Relaxed surfaces of Ti5Ge3Ru8 (Pm-3m)

Miller indices refer to the conventional cell with roughly a = 6.1 Å. A slab's termination, or an adsorbate's site, needn't be the most stable one. Unless it was free, the lattice is the bulk crystal's, which may come from another functional.

A (110) slab (9 Ge, 24 Ru and 15 Ti atoms), relaxed in r2SCAN with the first 16 atoms held:
48
Lattice="6.0672 0 0 0 8.5803 0 0 0 25.4351" pbc="T T F"
Ge 0 0 11.64
Ti 3.034 0 11.64
Ru 1.51 2.155 11.64
Ru 4.557 2.155 11.64
Ti 0 4.29 11.64
Ti 3.034 4.29 11.64
Ru 1.51 6.425 11.64
Ru 4.557 6.425 11.64
Ru 1.51 0 13.795
Ru 4.557 0 13.795
Ti 0 2.145 13.785
Ge 3.034 2.145 13.785
Ru 1.51 4.29 13.775
Ru 4.557 4.29 13.775
Ti 0 6.435 13.785
Ge 3.034 6.435 13.785
Ti 0 0 7.254
Ge 0 4.29 7.258
Ti 3.034 0 7.382
Ti 3.034 4.29 7.431
Ru 1.458 2.112 7.453
Ru 4.609 2.112 7.453
Ru 1.458 6.468 7.453
Ru 4.609 6.468 7.453
Ru 1.517 0 9.483
Ru 4.55 0 9.483
Ti 0 2.141 9.467
Ge 3.034 2.136 9.487
Ru 1.518 4.29 9.509
Ru 4.549 4.29 9.509
Ti 0 6.44 9.467
Ge 3.034 6.444 9.487
Ru 1.494 2.145 15.93
Ru 4.573 2.145 15.93
Ge 0 4.29 15.945
Ti 3.034 4.29 15.936
Ru 1.494 6.435 15.93
Ru 4.573 6.435 15.93
Ti 0 0 16.005
Ti 3.034 0 15.95
Ru 1.592 4.29 17.946
Ru 4.475 4.29 17.946
Ru 1.546 0 17.955
Ru 4.521 0 17.955
Ge 3.034 2.13 18.146
Ti 0 2.204 18.079
Ti 0 6.376 18.079
Ge 3.034 6.45 18.146

A (210) slab (12 Ge, 32 Ru and 20 Ti atoms), relaxed in r2SCAN with the first 20 atoms held:
64
Lattice="6.0672 0 0 0 13.5666 0 0 0 25.5408" pbc="T T F"
Ru 1.51 3.401 11.414
Ru 4.557 3.401 11.414
Ru 1.51 10.178 11.401
Ru 4.557 10.178 11.401
Ti 0 5.427 12.089
Ti 3.034 5.427 12.089
Ti 0 12.21 12.089
Ge 3.034 12.21 12.089
Ru 1.51 0.675 12.777
Ru 4.557 0.675 12.777
Ru 1.51 7.452 12.764
Ru 4.557 7.452 12.764
Ti 0 2.713 13.446
Ge 3.034 2.713 13.446
Ge 0 9.497 13.446
Ti 3.034 9.497 13.446
Ru 1.51 4.751 14.115
Ru 4.557 4.751 14.115
Ru 1.51 11.541 14.127
Ru 4.557 11.541 14.127
Ru 1.518 11.61 7.561
Ru 4.549 11.61 7.561
Ge 3.034 0.053 7.969
Ti 0 13.562 8.045
Ge 0 6.858 8.109
Ti 3.034 6.906 8.185
Ru 1.509 8.74 8.745
Ru 4.558 8.74 8.745
Ru 1.58 1.967 8.83
Ru 4.487 1.967 8.83
Ti 0 3.981 9.298
Ge 3.034 4.013 9.337
Ti 0 10.858 9.287
Ti 3.034 10.87 9.341
Ru 1.518 6.055 10.04
Ru 4.549 6.055 10.04
Ru 1.494 12.878 10.083
Ru 4.573 12.878 10.083
Ti 3.034 1.325 10.74
Ge 0 1.369 10.732
Ti 0 8.158 10.716
Ge 3.034 8.156 10.749
Ti 3.034 0.02 14.825
Ti 0 6.815 14.824
Ge 3.034 6.787 14.794
Ti 0 13.54 14.82
Ru 1.486 2.086 15.51
Ru 4.581 2.086 15.51
Ru 1.523 8.836 15.452
Ru 4.544 8.836 15.452
Ge 3.034 10.919 16.146
Ge 0 4.149 16.23
Ti 3.034 4.156 16.231
Ti 0 10.834 16.208
Ru 1.464 6.189 16.731
Ru 4.603 6.189 16.731
Ru 1.503 12.986 16.778
Ru 4.564 12.986 16.778
Ti 0 1.336 17.435
Ge 3.034 1.311 17.439
Ti 3.034 8.16 17.471
Ti 0 8.183 17.621
Ru 1.514 10.038 17.994
Ru 4.553 10.038 17.994

A (211) slab (15 Ge, 40 Ru and 25 Ti atoms), relaxed in r2SCAN with the first 32 atoms held:
80
Lattice="8.5803 0 0 0 10.5086 0 0 0 25.8631" pbc="T T F"
Ti 2.145 1.751 11.077
Ti 6.435 1.751 11.077
Ru 2.135 4.375 11.071
Ru 6.445 4.375 11.071
Ge 2.145 7.006 11.077
Ge 6.435 7.006 11.077
Ru 2.155 9.637 11.082
Ru 6.425 9.637 11.082
Ge 0 0 12.315
Ti 4.29 0 12.315
Ru 0 2.631 12.304
Ru 4.29 2.615 12.315
Ti 0 5.254 12.315
Ti 4.29 5.254 12.315
Ru 0 7.877 12.326
Ru 4.29 7.894 12.315
Ru 2.155 0.872 13.548
Ru 6.425 0.872 13.548
Ge 2.145 3.503 13.554
Ge 6.435 3.503 13.554
Ru 2.135 6.134 13.559
Ru 6.445 6.134 13.559
Ti 2.145 8.757 13.554
Ti 6.435 8.757 13.554
Ti 0 1.751 14.792
Ti 4.29 1.751 14.792
Ru 0 4.391 14.792
Ru 4.29 4.375 14.803
Ti 0 7.006 14.792
Ge 4.29 7.006 14.792
Ru 0 9.621 14.792
Ru 4.29 9.637 14.781
Ti 0 1.529 7.443
Ge 0 6.922 7.418
Ti 4.29 6.983 7.401
Ru 4.29 4.531 7.512
Ti 4.29 1.692 7.59
Ru 0 4.392 7.556
Ru 0 9.449 7.596
Ru 4.29 9.568 7.572
Ti 2.151 5.237 8.524
Ti 6.429 5.237 8.524
Ge 2.125 10.457 8.489
Ge 6.455 10.457 8.489
Ru 2.121 2.541 8.594
Ru 6.46 2.541 8.594
Ru 2.167 7.823 8.598
Ru 6.413 7.823 8.598
Ru 0 0.877 9.822
Ti 0 3.515 9.782
Ge 4.29 3.532 9.848
Ti 4.29 8.748 9.833
Ru 4.29 0.886 9.879
Ru 0 6.115 9.881
Ru 4.29 6.142 9.863
Ti 0 8.735 9.857
Ru 2.137 2.614 16.031
Ru 6.443 2.614 16.031
Ti 2.159 5.265 16.035
Ti 6.421 5.265 16.035
Ru 2.141 7.889 15.977
Ru 6.439 7.889 15.977
Ge 2.156 10.492 16.003
Ge 6.424 10.492 16.003
Ru 0 0.906 17.235
Ru 0 6.176 17.221
Ru 4.29 0.987 17.287
Ru 4.29 6.171 17.256
Ti 4.29 8.77 17.34
Ge 0 3.518 17.356
Ti 4.29 3.55 17.394
Ti 0 8.741 17.372
Ru 2.143 4.477 18.291
Ru 6.438 4.477 18.291
Ru 2.167 9.574 18.313
Ru 6.414 9.574 18.313
Ti 2.082 1.814 18.365
Ti 6.498 1.814 18.365
Ge 2.16 7.058 18.439
Ge 6.421 7.058 18.439

A (100) slab (6 Ge, 16 Ru and 10 Ti atoms), relaxed in r2SCAN with the first 12 atoms held:
32
Lattice="6.0672 0 0 0 6.0672 0 0 0 26.8343" pbc="T T F"
Ru 1.51 1.51 11.893
Ru 4.557 1.51 11.893
Ru 1.51 4.557 11.893
Ru 4.557 4.557 11.893
Ti 0 0 13.417
Ge 3.034 0 13.417
Ge 0 3.034 13.417
Ti 3.034 3.034 13.417
Ru 1.51 1.51 14.941
Ru 4.557 1.51 14.941
Ru 1.51 4.557 14.941
Ru 4.557 4.557 14.941
Ti 0 0 7.525
Ge 3.034 0 7.51
Ru 1.523 1.504 8.89
Ru 4.544 1.504 8.89
Ru 1.523 4.564 8.89
Ru 4.544 4.564 8.89
Ti 3.034 0 10.333
Ti 0 0 10.358
Ti 0 3.034 10.363
Ge 3.034 3.034 10.377
Ge 3.034 3.034 16.44
Ti 0 0 16.488
Ti 3.034 0 16.494
Ti 0 3.034 16.486
Ru 1.487 1.527 17.932
Ru 4.58 1.527 17.932
Ru 1.487 4.54 17.932
Ru 4.58 4.54 17.932
Ti 3.034 3.034 19.168
Ge 0 3.034 19.335

A (321) slab (21 Ge, 56 Ru and 35 Ti atoms), relaxed in r2SCAN with the first 40 atoms held:
112
Lattice="10.5086 0 0 3.5029 13.1066 0 0 0 26.058" pbc="T T F"
Ti 1.751 5.149 11.411
Ge 7.006 5.149 11.411
Ru 9.637 5.138 11.415
Ru 4.375 5.16 11.408
Ge 3.503 11.702 11.411
Ru 6.134 11.704 11.4
Ti 8.757 11.702 11.411
Ru 11.38 11.7 11.422
Ru 2.615 2.809 12.222
Ti 5.254 2.809 12.222
Ru 7.894 2.809 12.222
Ti 10.509 2.809 12.222
Ru 4.375 9.353 12.215
Ge 7.006 9.362 12.222
Ru 9.637 9.37 12.229
Ti 12.26 9.362 12.222
Ru 0.872 0.479 13.029
Ge 3.503 0.468 13.033
Ru 6.134 0.457 13.036
Ti 8.757 0.468 13.033
Ru 2.631 7.024 13.022
Ti 5.254 7.021 13.033
Ru 7.877 7.019 13.044
Ge 10.509 7.021 13.033
Ge 3.503 4.681 13.843
Ti 8.757 4.681 13.843
Ru 11.38 4.672 13.836
Ti 5.254 11.234 13.843
Ru 7.894 11.234 13.843
Ti 10.509 11.234 13.843
Ru 13.124 11.234 13.843
Ru 6.134 4.689 13.851
Ru 9.637 2.343 14.643
Ti 1.751 2.34 14.654
Ru 4.375 2.338 14.665
Ge 7.006 2.34 14.654
Ge 3.503 8.894 14.654
Ru 6.134 8.883 14.658
Ti 8.757 8.894 14.654
Ru 11.38 8.904 14.651
Ge 3.445 10.257 7.43
Ti 8.66 10.142 7.517
Ru 6.03 10.215 7.575
Ru 11.43 10.273 7.573
Ge 6.938 7.885 8.078
Ti 12.162 7.969 8.195
Ru 7.952 1.333 8.349
Ti 5.191 1.426 8.32
Ge 10.474 1.39 8.25
Ru 9.523 7.942 8.343
Ru 4.366 7.965 8.313
Ru 2.562 1.35 8.381
Ge 10.499 5.579 8.917
Ti 6.954 12.182 8.857
Ti 12.252 12.186 8.91
Ti 5.303 5.589 8.978
Ru 4.329 12.159 8.99
Ru 9.516 12.166 8.956
Ru 2.556 5.627 9.119
Ru 7.915 5.72 9.085
Ge 3.506 3.313 9.706
Ti 8.775 3.309 9.66
Ru 6.119 3.254 9.825
Ru 11.357 3.304 9.818
Ti 5.23 9.827 9.805
Ru 7.856 9.831 9.813
Ge 10.477 9.832 9.822
Ru 13.091 9.803 9.839
Ti 1.751 0.929 10.587
Ru 4.394 0.941 10.605
Ge 7.023 0.919 10.622
Ti 3.487 7.46 10.551
Ru 6.098 7.464 10.618
Ti 8.731 7.475 10.624
Ru 11.375 7.503 10.606
Ru 9.631 0.941 10.653
Ru 7.897 0.004 15.444
Ti 1.768 6.548 15.44
Ru 4.391 6.562 15.424
Ge 0.021 0.007 15.451
Ti 5.266 0.028 15.467
Ti 6.997 6.541 15.52
Ru 9.628 6.552 15.476
Ru 6.147 13.102 15.468
Ru 4.379 10.776 16.244
Ge 6.997 10.763 16.248
Ru 9.643 10.771 16.212
Ru 2.674 4.179 16.281
Ti 5.278 4.204 16.339
Ru 7.945 4.23 16.282
Ti 12.269 10.766 16.256
Ge 10.542 4.16 16.375
Ru 0.966 1.832 16.99
Ru 6.107 1.802 17.009
Ti 8.745 1.858 17.043
Ti 3.497 1.923 17.144
Ru 7.971 8.409 17.098
Ru 2.672 8.45 17.093
Ti 5.267 8.405 17.158
Ge 10.567 8.38 17.206
Ru 6.105 6.127 17.71
Ru 11.548 6.108 17.651
Ge 3.573 6.095 17.833
Ti 8.989 6.077 17.796
Ru 13.145 12.56 17.777
Ru 7.955 12.677 17.757
Ti 5.276 12.609 17.867
Ge 10.574 12.755 18.028
Ti 8.847 10.367 18.438
Ru 5.958 10.336 18.53
Ru 11.442 10.406 18.468
Ti 3.515 10.278 18.662

A (100) slab (12 Ge, 32 Ru and 20 Ti atoms), relaxed in r2SCAN:
64
Lattice="6.0672 0 0 0 12.1343 0 0 0 26.8343" pbc="T T F"
Ge 3.034 0.102 7.449
Ge 0 9.01 7.446
Ti 0 0.014 7.459
Ti 3.034 9.051 7.569
Ru 1.5 10.632 8.822
Ru 4.567 10.632 8.822
Ru 1.503 1.462 8.897
Ru 4.564 1.462 8.897
Ru 1.509 7.645 8.899
Ru 4.559 7.645 8.899
Ru 1.527 4.555 9.05
Ru 4.54 4.555 9.05
Ti 0 3.086 10.344
Ti 0 6.004 10.281
Ti 3.034 0.042 10.372
Ti 0 0.059 10.411
Ge 3.034 3.008 10.389
Ti 3.034 6.034 10.358
Ti 0 9.075 10.388
Ge 3.034 9.075 10.418
Ru 1.511 1.52 11.917
Ru 4.556 1.52 11.917
Ru 1.517 4.547 11.939
Ru 4.55 4.547 11.939
Ru 1.51 7.57 11.908
Ru 4.557 7.57 11.908
Ru 1.513 10.626 11.872
Ru 4.554 10.626 11.872
Ge 0 3.036 13.436
Ti 3.034 3.041 13.431
Ti 0 6.064 13.39
Ge 3.034 6.064 13.429
Ge 0 9.103 13.398
Ti 3.034 9.108 13.404
Ti 0 12.131 13.444
Ge 3.034 12.131 13.405
Ru 1.51 1.503 14.927
Ru 4.557 1.503 14.927
Ru 1.511 7.587 14.918
Ru 4.556 7.587 14.918
Ru 1.517 10.615 14.895
Ru 4.55 10.615 14.895
Ru 1.513 4.559 14.962
Ru 4.554 4.559 14.962
Ti 0 3.008 16.446
Ge 3.034 3.008 16.416
Ti 0 6.126 16.424
Ge 3.034 9.075 16.445
Ti 3.034 6.109 16.462
Ti 0 9.153 16.49
Ti 3.034 12.101 16.477
Ti 0 12.071 16.553
Ru 1.527 10.623 17.784
Ru 4.54 10.623 17.784
Ru 1.509 1.578 17.936
Ru 4.559 1.578 17.936
Ru 1.503 7.529 17.937
Ru 4.564 7.529 17.937
Ru 1.5 4.565 18.013
Ru 4.567 4.565 18.013
Ti 3.034 2.984 19.265
Ge 0 2.943 19.389
Ti 0 6.081 19.376
Ge 3.034 6.17 19.385
